Relaxed structures: R-3m MoB2(10-11) on Fm-3m SrTe(100)

6 cells of MoB2(10-11) on 6 of SrTe(100), with [1-210] along [011]; the film is strained by +4.6% and +0.9% in the plane and −1.0% along its normal. The learned potential PET-MAD placed the film on the substrate, for up to three pairs of terminations. DFT then relaxed up to 6 Å on each side of the interface, with the rest of the substrate held and the rest of the film rigid, and the same atoms of each slab alone.

The interface (120 B, 60 Mo, 36 Sr and 36 Te atoms), relaxed in r2SCAN+rVV10:
252
Lattice="9.446 0 0 0 14.169 0 0 0 44.8" pbc="T T F"
Te 0.004 0.004 6.883
Te 4.727 0.004 6.883
Te 0.004 4.727 6.883
Te 4.727 4.727 6.883
Te 0.004 9.45 6.883
Te 4.727 9.45 6.883
Sr 2.368 2.364 7.009
Sr 7.091 2.364 7.009
Sr 2.368 7.087 7.009
Sr 7.091 7.087 7.009
Sr 2.368 11.81 7.009
Sr 7.091 11.81 7.009
Sr 0.007 0.005 10.225
Sr 4.73 0.005 10.225
Sr 0.007 4.728 10.225
Sr 4.73 4.728 10.225
Sr 0.007 9.45 10.225
Sr 4.73 9.45 10.225
Te 2.365 2.365 10.268
Te 7.088 2.365 10.268
Te 2.365 7.089 10.268
Te 7.088 7.089 10.268
Te 2.365 11.812 10.268
Te 7.088 11.812 10.268
Te 0 0 13.575
Te 4.723 0 13.575
Sr 2.361 2.361 13.575
Sr 7.085 2.361 13.575
Te 0 4.723 13.575
Te 4.723 4.723 13.575
Sr 2.361 7.085 13.575
Sr 7.085 7.085 13.575
Te 0 9.446 13.575
Te 4.723 9.446 13.575
Sr 2.361 11.807 13.575
Sr 7.085 11.807 13.575
Sr 0 0 16.915
Sr 4.723 0 16.915
Te 2.361 2.361 16.915
Te 7.085 2.361 16.915
Sr 0 4.723 16.915
Sr 4.723 4.723 16.915
Te 2.361 7.085 16.915
Te 7.085 7.085 16.915
Sr 0 9.446 16.915
Sr 4.723 9.446 16.915
Te 2.361 11.807 16.915
Te 7.085 11.807 16.915
Sr 2.359 2.4 20.153
Te 4.727 4.748 20.223
Te 9.438 4.748 20.223
Sr 7.082 7.036 20.215
Sr 2.359 7.085 20.217
Te 4.754 9.451 20.233
Te 9.411 9.451 20.233
Te 4.723 0.002 20.252
Te 9.442 0.002 20.252
Sr 7.082 2.426 20.283
Sr 2.359 11.782 20.33
Sr 7.082 11.837 20.285
Te 2.357 2.377 23.305
Sr 4.759 0.23 23.544
Sr 9.401 0.231 23.544
Te 2.357 7.196 23.453
Sr 4.997 9.213 23.509
Sr 9.163 9.213 23.508
Sr 0.305 4.782 23.612
Sr 4.408 4.782 23.612
Te 7.08 2.75 23.706
Te 7.08 11.94 23.75
Te 7.08 6.694 23.889
Te 2.357 11.576 24.033
B 7.079 8.142 26.012
B 2.356 0.894 26.145
Mo 2.356 3.121 26.106
B 0.784 8.089 26.103
B 3.929 8.089 26.102
Mo 7.079 10.353 26.132
B 5.511 0.869 26.181
B 8.647 0.869 26.181
Mo 5.577 3.089 26.173
Mo 8.581 3.089 26.173
Mo 0.856 10.308 26.221
Mo 3.857 10.308 26.22
Mo 2.356 6.445 26.4
Mo 5.561 6.447 26.468
Mo 8.597 6.447 26.468
Mo 7.079 13.425 26.464
B 0.775 1.539 26.609
B 3.938 1.539 26.609
B 2.356 8.667 26.647
B 5.508 8.721 26.573
B 8.651 8.721 26.573
Mo 0.839 13.444 26.579
Mo 3.874 13.444 26.579
B 7.079 1.484 26.695
B 0.765 4.684 26.792
B 3.947 4.684 26.792
B 7.079 4.711 26.912
B 5.481 11.785 26.947
B 8.677 11.785 26.946
B 2.356 11.809 27.058
B 2.356 4.616 27.756
B 5.495 4.604 27.8
B 8.664 4.604 27.8
B 0.772 11.674 27.916
B 3.94 11.674 27.916
B 7.079 11.68 27.861
B 0.78 0.683 28.341
B 3.932 0.683 28.341
B 2.356 7.746 28.309
B 5.502 7.769 28.295
B 8.656 7.769 28.295
B 7.079 0.664 28.36
Mo 0.794 2.918 28.563
Mo 3.919 2.918 28.563
Mo 7.08 2.902 28.577
Mo 2.356 9.975 28.614
Mo 5.518 9.998 28.593
Mo 8.64 9.998 28.593
Mo 0.79 6.055 28.879
Mo 3.923 6.055 28.879
Mo 7.079 6.063 28.905
Mo 5.518 13.148 28.941
Mo 8.641 13.148 28.941
Mo 2.356 13.15 28.982
B 2.356 1.213 29.229
B 5.502 1.208 29.23
B 8.657 1.208 29.23
B 0.78 8.279 29.213
B 3.933 8.279 29.213
B 7.079 8.286 29.209
B 2.356 4.386 29.549
B 5.501 4.381 29.568
B 8.657 4.381 29.568
B 0.777 11.457 29.623
B 3.935 11.457 29.623
B 7.079 11.462 29.597
B 0.786 4.313 30.431
B 3.927 4.313 30.431
B 7.079 4.309 30.438
B 2.356 11.385 30.465
B 5.511 11.391 30.456
B 8.648 11.391 30.456
B 2.356 0.372 30.853
B 5.505 0.372 30.853
B 8.653 0.372 30.853
B 0.782 7.457 30.853
B 3.93 7.457 30.853
B 7.079 7.457 30.853
Mo 2.356 2.586 31.118
Mo 5.505 2.586 31.118
Mo 8.653 2.586 31.118
Mo 0.782 9.671 31.118
Mo 3.93 9.671 31.118
Mo 7.079 9.671 31.118
Mo 2.356 5.753 31.506
Mo 5.505 5.753 31.506
Mo 8.653 5.753 31.506
Mo 0.782 12.838 31.506
Mo 3.93 12.838 31.506
Mo 7.079 12.838 31.506
B 0.782 0.882 31.771
B 3.93 0.882 31.771
B 7.079 0.882 31.771
B 2.356 7.967 31.771
B 5.505 7.967 31.771
B 8.653 7.967 31.771
B 0.782 4.036 32.165
B 3.931 4.036 32.165
B 7.08 4.036 32.165
B 2.357 11.121 32.165
B 5.505 11.121 32.165
B 8.654 11.121 32.165
B 2.356 3.974 33.016
B 5.505 3.974 33.016
B 8.653 3.974 33.016
B 0.782 11.059 33.016
B 3.93 11.059 33.016
B 7.079 11.059 33.016
B 0.781 0.041 33.413
B 3.929 0.041 33.413
B 7.078 0.041 33.413
B 2.355 7.126 33.413
B 5.504 7.126 33.413
B 8.652 7.126 33.413
Mo 0.784 2.267 33.694
Mo 3.933 2.267 33.694
Mo 7.082 2.267 33.694
Mo 2.359 9.351 33.694
Mo 5.507 9.351 33.694
Mo 8.656 9.351 33.694
Mo 0.781 5.431 34.038
Mo 3.929 5.431 34.038
Mo 7.078 5.431 34.038
Mo 2.355 12.515 34.038
Mo 5.504 12.515 34.038
Mo 8.652 12.515 34.038
B 2.355 0.554 34.317
B 5.504 0.554 34.317
B 8.652 0.554 34.317
B 0.781 7.639 34.317
B 3.929 7.639 34.317
B 7.078 7.639 34.317
B 2.357 3.715 34.728
B 5.506 3.715 34.728
B 8.654 3.715 34.728
B 0.783 10.799 34.728
B 3.931 10.799 34.728
B 7.08 10.799 34.728
B 0.782 3.664 35.59
B 3.931 3.664 35.59
B 7.08 3.664 35.59
B 2.357 10.749 35.59
B 5.506 10.749 35.59
B 8.654 10.749 35.59
B 0.779 6.793 36.05
B 3.928 6.793 36.05
B 7.076 6.793 36.05
B 2.353 13.877 36.05
B 5.502 13.877 36.05
B 8.65 13.877 36.05
Mo 2.36 2.008 36.226
Mo 5.509 2.008 36.226
Mo 8.658 2.008 36.226
Mo 0.786 9.093 36.226
Mo 3.935 9.093 36.226
Mo 7.083 9.093 36.226
B 0.779 0.329 36.526
B 3.928 0.329 36.526
B 7.076 0.329 36.526
Mo 2.357 5.096 36.489
Mo 5.506 5.096 36.489
Mo 8.654 5.096 36.489
B 2.353 7.414 36.526
B 5.502 7.414 36.526
B 8.65 7.414 36.526
Mo 0.783 12.181 36.489
Mo 3.931 12.181 36.489
Mo 7.08 12.181 36.489
B 0.785 3.499 37.448
B 3.934 3.499 37.448
B 7.082 3.499 37.448
B 2.36 10.583 37.448
B 5.508 10.583 37.448
B 8.657 10.583 37.448
B 2.361 3.459 37.928
B 5.509 3.459 37.928
B 8.658 3.459 37.928
B 0.786 10.544 37.928
B 3.935 10.544 37.928
B 7.083 10.544 37.928

The strained slab of R-3m MoB2(10-11) alone (120 B and 60 Mo atoms), relaxed in r2SCAN+rVV10:
180
Lattice="9.446 0 0 0 14.169 0 0 0 25.6" pbc="T T F"
B 2.355 0.946 6.89
B 5.503 0.946 6.89
B 8.652 0.946 6.89
B 0.78 8.031 6.89
B 3.929 8.031 6.89
B 7.078 8.031 6.89
Mo 2.355 3.173 6.997
Mo 5.503 3.173 6.997
Mo 8.652 3.173 6.997
Mo 0.78 10.258 6.997
Mo 3.929 10.258 6.997
Mo 7.078 10.258 6.997
B 0.78 1.578 7.321
B 3.929 1.578 7.321
B 7.078 1.578 7.321
Mo 2.355 6.432 7.316
Mo 5.503 6.432 7.316
Mo 8.652 6.432 7.316
B 2.355 8.662 7.321
B 5.503 8.662 7.321
B 8.652 8.662 7.321
Mo 0.78 13.516 7.316
Mo 3.929 13.516 7.316
Mo 7.078 13.516 7.316
B 0.78 4.728 7.65
B 3.929 4.728 7.651
B 7.078 4.728 7.65
B 2.355 11.812 7.651
B 5.503 11.812 7.65
B 8.652 11.812 7.65
B 2.355 4.611 8.63
B 5.503 4.611 8.63
B 8.652 4.611 8.63
B 0.78 11.695 8.63
B 3.929 11.695 8.63
B 7.078 11.695 8.63
B 0.78 0.683 9.109
B 3.929 0.683 9.109
B 7.078 0.683 9.109
B 2.355 7.767 9.109
B 5.503 7.767 9.109
B 8.652 7.767 9.109
Mo 0.781 2.929 9.37
Mo 3.929 2.929 9.37
Mo 7.078 2.929 9.37
Mo 2.355 10.013 9.37
Mo 5.504 10.013 9.37
Mo 8.652 10.013 9.37
Mo 0.78 6.078 9.73
Mo 3.929 6.078 9.73
Mo 7.078 6.078 9.73
Mo 2.355 13.162 9.73
Mo 5.503 13.162 9.73
Mo 8.652 13.162 9.73
B 2.355 1.208 10.006
B 5.503 1.208 10.006
B 8.652 1.208 10.006
B 0.78 8.293 10.006
B 3.929 8.293 10.006
B 7.078 8.293 10.006
B 2.355 4.388 10.376
B 5.503 4.388 10.376
B 8.652 4.388 10.376
B 0.78 11.473 10.376
B 3.929 11.473 10.376
B 7.078 11.473 10.376
B 0.78 4.308 11.233
B 3.929 4.308 11.233
B 7.078 4.308 11.233
B 2.355 11.393 11.233
B 5.503 11.393 11.233
B 8.652 11.393 11.233
B 2.355 0.38 11.638
B 5.503 0.38 11.638
B 8.652 0.38 11.638
B 0.78 7.464 11.638
B 3.929 7.464 11.638
B 7.078 7.464 11.638
Mo 2.355 2.594 11.904
Mo 5.503 2.594 11.904
Mo 8.652 2.594 11.904
Mo 0.78 9.678 11.904
Mo 3.929 9.678 11.904
Mo 7.078 9.678 11.904
Mo 2.355 5.761 12.291
Mo 5.503 5.761 12.291
Mo 8.652 5.761 12.291
Mo 0.78 12.845 12.291
Mo 3.929 12.845 12.291
Mo 7.078 12.845 12.291
B 0.78 0.89 12.556
B 3.929 0.89 12.556
B 7.078 0.89 12.556
B 2.355 7.974 12.556
B 5.503 7.974 12.556
B 8.652 7.974 12.556
B 0.781 4.044 12.951
B 3.929 4.044 12.951
B 7.078 4.044 12.951
B 2.355 11.129 12.951
B 5.504 11.129 12.951
B 8.652 11.129 12.951
B 2.355 3.982 13.801
B 5.503 3.982 13.801
B 8.652 3.982 13.801
B 0.78 11.066 13.801
B 3.929 11.066 13.801
B 7.078 11.066 13.801
B 0.779 0.049 14.198
B 3.928 0.049 14.198
B 7.077 0.049 14.198
B 2.353 7.133 14.198
B 5.502 7.133 14.198
B 8.651 7.133 14.198
Mo 0.783 2.274 14.479
Mo 3.932 2.274 14.479
Mo 7.08 2.274 14.479
Mo 2.357 9.359 14.479
Mo 5.506 9.359 14.479
Mo 8.655 9.359 14.479
Mo 0.779 5.438 14.824
Mo 3.928 5.438 14.824
Mo 7.077 5.438 14.824
Mo 2.354 12.523 14.824
Mo 5.502 12.523 14.824
Mo 8.651 12.523 14.824
B 2.354 0.562 15.102
B 5.502 0.562 15.102
B 8.651 0.562 15.102
B 0.779 7.646 15.102
B 3.928 7.646 15.102
B 7.077 7.646 15.102
B 2.356 3.722 15.514
B 5.504 3.722 15.514
B 8.653 3.722 15.514
B 0.781 10.807 15.514
B 3.93 10.807 15.514
B 7.079 10.807 15.514
B 0.781 3.672 16.376
B 3.93 3.672 16.376
B 7.078 3.672 16.376
B 2.355 10.757 16.376
B 5.504 10.757 16.376
B 8.653 10.757 16.376
B 0.777 6.8 16.835
B 3.926 6.8 16.835
B 7.075 6.8 16.835
B 2.352 13.885 16.835
B 5.5 13.885 16.835
B 8.649 13.885 16.835
Mo 2.359 2.016 17.011
Mo 5.508 2.016 17.011
Mo 8.656 2.016 17.011
Mo 0.785 9.101 17.011
Mo 3.933 9.101 17.011
Mo 7.082 9.101 17.011
B 0.777 0.337 17.311
B 3.926 0.337 17.311
B 7.075 0.337 17.311
Mo 2.356 5.104 17.274
Mo 5.504 5.104 17.274
Mo 8.653 5.104 17.274
B 2.352 7.422 17.311
B 5.5 7.422 17.311
B 8.649 7.422 17.311
Mo 0.781 12.188 17.274
Mo 3.93 12.188 17.274
Mo 7.079 12.188 17.274
B 0.784 3.506 18.234
B 3.933 3.506 18.234
B 7.081 3.506 18.234
B 2.358 10.591 18.234
B 5.507 10.591 18.234
B 8.655 10.591 18.234
B 2.359 3.467 18.714
B 5.508 3.467 18.714
B 8.656 3.467 18.714
B 0.785 10.551 18.714
B 3.933 10.551 18.714
B 7.082 10.551 18.714

The interface (120 B, 60 Mo, 36 Sr and 36 Te atoms), relaxed in r2SCAN+rVV10:
252
Lattice="9.446 0 0 0 14.169 0 0 0 44.8" pbc="T T F"
Te 0.004 0.004 7.076
Te 4.727 0.004 7.076
Te 0.004 4.727 7.076
Te 4.727 4.727 7.076
Te 0.004 9.45 7.076
Te 4.727 9.45 7.076
Sr 2.368 2.364 7.202
Sr 7.091 2.364 7.202
Sr 2.368 7.087 7.202
Sr 7.091 7.087 7.202
Sr 2.368 11.81 7.202
Sr 7.091 11.81 7.202
Sr 0.007 0.005 10.418
Sr 4.73 0.005 10.418
Sr 0.007 4.728 10.418
Sr 4.73 4.728 10.418
Sr 0.007 9.45 10.418
Sr 4.73 9.45 10.418
Te 2.365 2.365 10.461
Te 7.088 2.365 10.461
Te 2.365 7.089 10.461
Te 7.088 7.089 10.461
Te 2.365 11.812 10.461
Te 7.088 11.812 10.461
Te 0 0 13.768
Te 4.723 0 13.768
Sr 2.361 2.361 13.768
Sr 7.085 2.361 13.768
Te 0 4.723 13.768
Te 4.723 4.723 13.768
Sr 2.361 7.085 13.768
Sr 7.085 7.085 13.768
Te 0 9.446 13.768
Te 4.723 9.446 13.768
Sr 2.361 11.807 13.768
Sr 7.085 11.807 13.768
Sr 0 0 17.107
Sr 4.723 0 17.107
Te 2.361 2.361 17.107
Te 7.085 2.361 17.107
Sr 0 4.723 17.107
Sr 4.723 4.723 17.107
Te 2.361 7.085 17.107
Te 7.085 7.085 17.107
Sr 0 9.446 17.107
Sr 4.723 9.446 17.107
Te 2.361 11.807 17.107
Te 7.085 11.807 17.107
Te 4.716 4.76 20.36
Te 9.441 4.77 20.367
Sr 2.386 7.184 20.419
Sr 7.048 7.183 20.421
Sr 2.293 11.882 20.386
Sr 7.142 11.882 20.384
Te 4.717 0.079 20.474
Te 9.44 0.162 20.503
Sr 2.368 2.413 20.455
Sr 7.066 2.414 20.461
Te 9.44 9.46 20.517
Te 4.717 9.574 20.543
Sr 4.707 4.783 23.606
Sr 9.439 4.798 23.557
Te 7.261 12.048 23.556
Te 2.157 12.053 23.559
Te 2.491 7.155 23.734
Te 6.924 7.152 23.735
Sr 4.718 0.213 23.846
Sr 4.712 9.754 24.141
Sr 9.43 0.358 24.209
Te 2.453 2.63 24.303
Te 6.972 2.636 24.284
Sr 9.43 9.537 24.572
B 3.092 6.069 25.705
B 6.308 6.07 25.706
B 1.571 12.572 25.712
B 7.829 12.574 25.711
B 4.699 12.568 25.922
B 9.422 5.802 25.975
B 4.7 5.817 26.323
B 9.423 12.551 26.367
B 1.559 5.728 26.459
B 7.84 5.728 26.46
B 3.115 12.619 26.484
B 6.283 12.619 26.481
Mo 3.081 3.996 27.143
Mo 6.319 3.996 27.145
B 9.422 1.662 27.199
B 1.547 8.848 27.198
B 7.852 8.848 27.202
B 3.115 1.673 27.257
B 6.282 1.672 27.261
Mo 9.422 3.99 27.308
B 4.699 8.797 27.293
Mo 1.563 11.024 27.37
Mo 4.699 11.041 27.394
Mo 7.835 11.026 27.369
Mo 4.699 14.141 27.583
Mo 1.548 14.151 27.577
Mo 7.85 14.151 27.576
B 4.699 2.289 27.684
Mo 3.128 7.108 27.661
Mo 6.271 7.108 27.662
Mo 9.423 7.121 27.656
B 1.531 2.275 27.757
B 7.867 2.275 27.756
B 3.111 9.355 27.82
B 6.286 9.356 27.821
B 9.423 9.377 27.825
B 4.699 5.388 28.113
B 1.568 5.416 28.219
B 7.831 5.417 28.22
B 9.422 12.486 28.198
B 3.116 12.489 28.263
B 6.282 12.489 28.261
B 3.142 5.346 29.063
B 6.257 5.346 29.063
B 9.422 5.347 29.092
B 1.54 12.448 29.104
B 7.858 12.448 29.103
B 4.699 12.455 29.125
B 1.552 1.438 29.493
B 4.699 1.428 29.495
B 7.846 1.438 29.493
B 3.125 8.527 29.563
B 6.273 8.527 29.563
B 9.422 8.524 29.566
Mo 1.564 3.647 29.74
Mo 7.835 3.647 29.74
Mo 4.699 3.651 29.698
Mo 3.116 10.733 29.824
Mo 6.282 10.733 29.823
Mo 9.422 10.732 29.803
Mo 4.699 6.798 30.142
Mo 3.118 13.907 30.129
Mo 6.28 13.907 30.129
Mo 9.422 13.896 30.116
Mo 1.558 6.804 30.152
Mo 7.841 6.804 30.152
B 3.127 1.963 30.387
B 6.271 1.963 30.387
B 9.422 1.963 30.393
B 1.549 9.043 30.423
B 4.699 9.041 30.424
B 7.849 9.043 30.423
B 3.134 5.093 30.784
B 6.265 5.093 30.784
B 9.422 5.101 30.8
B 1.545 12.211 30.812
B 4.699 12.216 30.82
B 7.853 12.211 30.812
B 1.551 5.057 31.659
B 4.699 5.057 31.659
B 7.848 5.057 31.659
B 3.125 12.141 31.659
B 6.274 12.141 31.659
B 9.422 12.141 31.659
B 3.124 1.127 32.053
B 6.273 1.127 32.053
B 9.422 1.127 32.053
B 1.55 8.212 32.053
B 4.699 8.212 32.053
B 7.847 8.212 32.053
Mo 3.125 3.341 32.318
Mo 6.273 3.341 32.318
Mo 9.422 3.341 32.318
Mo 1.55 10.426 32.318
Mo 4.699 10.426 32.318
Mo 7.848 10.426 32.318
Mo 3.125 6.508 32.706
Mo 6.273 6.508 32.706
Mo 9.422 6.508 32.706
Mo 1.55 13.593 32.706
Mo 4.699 13.593 32.706
Mo 7.848 13.593 32.706
B 1.55 1.637 32.971
B 4.699 1.637 32.971
B 7.847 1.637 32.971
B 3.124 8.722 32.971
B 6.273 8.722 32.971
B 9.422 8.722 32.971
B 1.55 4.784 33.379
B 4.699 4.784 33.379
B 7.848 4.784 33.379
B 3.125 11.868 33.379
B 6.273 11.868 33.379
B 9.422 11.868 33.379
B 3.125 4.722 34.239
B 6.273 4.722 34.239
B 9.422 4.722 34.239
B 1.55 11.806 34.239
B 4.699 11.806 34.239
B 7.848 11.806 34.239
B 1.549 0.794 34.597
B 4.698 0.794 34.597
B 7.847 0.794 34.597
B 3.124 7.879 34.597
B 6.272 7.879 34.597
B 9.421 7.879 34.597
Mo 1.552 3.009 34.896
Mo 4.7 3.009 34.896
Mo 7.849 3.009 34.896
Mo 3.126 10.093 34.896
Mo 6.274 10.093 34.896
Mo 9.423 10.093 34.896
Mo 1.55 6.173 35.251
Mo 4.699 6.173 35.251
Mo 7.847 6.173 35.251
Mo 3.124 13.258 35.251
Mo 6.273 13.258 35.251
Mo 9.422 13.258 35.251
B 3.123 1.334 35.491
B 6.272 1.334 35.491
B 9.421 1.334 35.491
B 1.549 8.419 35.491
B 4.698 8.419 35.491
B 7.846 8.419 35.491
B 3.126 4.47 35.97
B 6.274 4.47 35.97
B 9.423 4.47 35.97
B 1.551 11.554 35.97
B 4.7 11.554 35.97
B 7.849 11.554 35.97
B 1.553 4.383 36.964
B 4.702 4.383 36.964
B 7.85 4.383 36.964
B 3.127 11.468 36.964
B 6.276 11.468 36.964
B 9.425 11.468 36.964
B 3.124 0.468 37.28
B 6.272 0.468 37.28
B 9.421 0.468 37.28
Mo 3.127 2.688 37.327
Mo 6.276 2.688 37.327
Mo 9.425 2.688 37.327
B 1.549 7.552 37.28
B 4.698 7.552 37.28
B 7.847 7.552 37.28
Mo 1.553 9.772 37.327
Mo 4.702 9.772 37.327
Mo 7.85 9.772 37.327
Mo 3.125 5.937 37.614
Mo 6.273 5.937 37.614
Mo 9.422 5.937 37.614
Mo 1.55 13.021 37.614
Mo 4.699 13.021 37.614
Mo 7.848 13.021 37.614
B 1.549 1.08 37.724
B 4.697 1.08 37.724
B 7.846 1.08 37.724
B 3.123 8.165 37.724
B 6.272 8.165 37.724
B 9.42 8.165 37.724

The strained slab of R-3m MoB2(10-11) alone (120 B and 60 Mo atoms), relaxed in r2SCAN+rVV10:
180
Lattice="9.446 0 0 0 14.169 0 0 0 25.6" pbc="T T F"
B 3.121 5.734 6.871
B 6.27 5.734 6.871
B 9.419 5.734 6.871
B 1.547 12.819 6.871
B 4.696 12.819 6.871
B 7.844 12.819 6.871
B 1.547 5.674 7.342
B 4.696 5.674 7.342
B 7.844 5.674 7.342
B 3.121 12.758 7.342
B 6.27 12.758 7.342
B 9.419 12.758 7.342
B 3.121 1.758 8.285
B 6.27 1.758 8.285
B 9.418 1.758 8.285
Mo 3.121 4.077 8.321
Mo 6.27 4.077 8.321
Mo 9.418 4.077 8.321
B 1.547 8.842 8.285
B 4.696 8.842 8.285
B 7.844 8.842 8.284
Mo 1.547 11.162 8.321
Mo 4.696 11.162 8.321
Mo 7.844 11.162 8.321
Mo 1.547 0.091 8.583
Mo 4.696 0.091 8.583
Mo 7.844 0.091 8.583
Mo 3.121 7.175 8.583
Mo 6.27 7.175 8.583
Mo 9.419 7.175 8.583
B 1.547 2.38 8.703
B 4.695 2.38 8.703
B 7.844 2.38 8.703
B 3.121 9.465 8.703
B 6.27 9.465 8.703
B 9.418 9.465 8.703
B 1.547 5.499 9.202
B 4.696 5.499 9.202
B 7.844 5.499 9.202
B 3.121 12.583 9.202
B 6.27 12.583 9.202
B 9.419 12.583 9.202
B 3.121 5.436 10.075
B 6.27 5.436 10.075
B 9.419 5.436 10.075
B 1.547 12.521 10.075
B 4.696 12.521 10.075
B 7.844 12.521 10.075
B 1.547 1.522 10.526
B 4.695 1.522 10.526
B 7.844 1.522 10.526
B 3.121 8.607 10.526
B 6.27 8.607 10.526
B 9.418 8.607 10.526
Mo 1.547 3.733 10.781
Mo 4.696 3.733 10.781
Mo 7.844 3.733 10.781
Mo 3.121 10.818 10.781
Mo 6.27 10.818 10.781
Mo 9.419 10.818 10.781
Mo 1.547 6.893 11.117
Mo 4.696 6.893 11.117
Mo 7.844 6.893 11.117
Mo 3.121 13.977 11.117
Mo 6.27 13.977 11.117
Mo 9.418 13.977 11.117
B 3.121 2.044 11.395
B 6.27 2.044 11.395
B 9.418 2.044 11.395
B 1.547 9.129 11.395
B 4.695 9.129 11.395
B 7.844 9.129 11.395
B 3.121 5.2 11.797
B 6.27 5.2 11.797
B 9.419 5.2 11.797
B 1.547 12.284 11.797
B 4.696 12.284 11.797
B 7.844 12.284 11.797
B 1.547 5.138 12.649
B 4.696 5.138 12.649
B 7.845 5.138 12.649
B 3.122 12.222 12.649
B 6.27 12.222 12.649
B 9.419 12.222 12.649
B 3.121 1.208 13.043
B 6.27 1.208 13.043
B 9.418 1.208 13.043
B 1.547 8.293 13.043
B 4.695 8.293 13.043
B 7.844 8.293 13.043
Mo 3.121 3.422 13.309
Mo 6.27 3.422 13.309
Mo 9.418 3.422 13.309
Mo 1.547 10.507 13.309
Mo 4.696 10.507 13.309
Mo 7.844 10.507 13.309
Mo 3.121 6.589 13.696
Mo 6.27 6.589 13.696
Mo 9.418 6.589 13.696
Mo 1.547 13.674 13.696
Mo 4.695 13.674 13.696
Mo 7.844 13.674 13.696
B 1.547 1.718 13.962
B 4.695 1.718 13.962
B 7.844 1.718 13.962
B 3.121 8.802 13.962
B 6.27 8.802 13.962
B 9.418 8.802 13.962
B 1.547 4.865 14.369
B 4.696 4.865 14.369
B 7.844 4.865 14.369
B 3.121 11.949 14.369
B 6.27 11.949 14.369
B 9.418 11.949 14.369
B 3.121 4.803 15.23
B 6.27 4.803 15.23
B 9.419 4.803 15.23
B 1.547 11.887 15.23
B 4.696 11.887 15.23
B 7.844 11.887 15.23
B 1.546 0.875 15.587
B 4.695 0.875 15.587
B 7.843 0.875 15.587
B 3.12 7.96 15.587
B 6.269 7.96 15.587
B 9.418 7.96 15.587
Mo 1.548 3.089 15.886
Mo 4.697 3.089 15.886
Mo 7.845 3.089 15.886
Mo 3.122 10.174 15.886
Mo 6.271 10.174 15.886
Mo 9.42 10.174 15.886
Mo 1.547 6.254 16.241
Mo 4.695 6.254 16.241
Mo 7.844 6.254 16.241
Mo 3.121 13.339 16.241
Mo 6.27 13.339 16.241
Mo 9.418 13.339 16.241
B 3.12 1.415 16.481
B 6.269 1.415 16.481
B 9.417 1.415 16.481
B 1.546 8.5 16.481
B 4.694 8.5 16.481
B 7.843 8.5 16.481
B 3.122 4.551 16.961
B 6.271 4.551 16.961
B 9.42 4.551 16.961
B 1.548 11.635 16.961
B 4.697 11.635 16.961
B 7.845 11.635 16.961
B 1.55 4.464 17.954
B 4.698 4.464 17.954
B 7.847 4.464 17.954
B 3.124 11.549 17.954
B 6.272 11.549 17.954
B 9.421 11.549 17.954
B 3.12 0.549 18.27
B 6.269 0.549 18.27
B 9.418 0.549 18.27
Mo 3.124 2.769 18.318
Mo 6.272 2.769 18.318
Mo 9.421 2.769 18.318
B 1.546 7.633 18.27
B 4.695 7.633 18.27
B 7.843 7.633 18.27
Mo 1.55 9.853 18.318
Mo 4.698 9.853 18.318
Mo 7.847 9.853 18.318
Mo 3.121 6.018 18.604
Mo 6.27 6.018 18.604
Mo 9.419 6.018 18.604
Mo 1.547 13.102 18.604
Mo 4.696 13.102 18.604
Mo 7.844 13.102 18.604
B 1.545 1.161 18.714
B 4.694 1.161 18.714
B 7.843 1.161 18.714
B 3.12 8.246 18.714
B 6.268 8.246 18.714
B 9.417 8.246 18.714
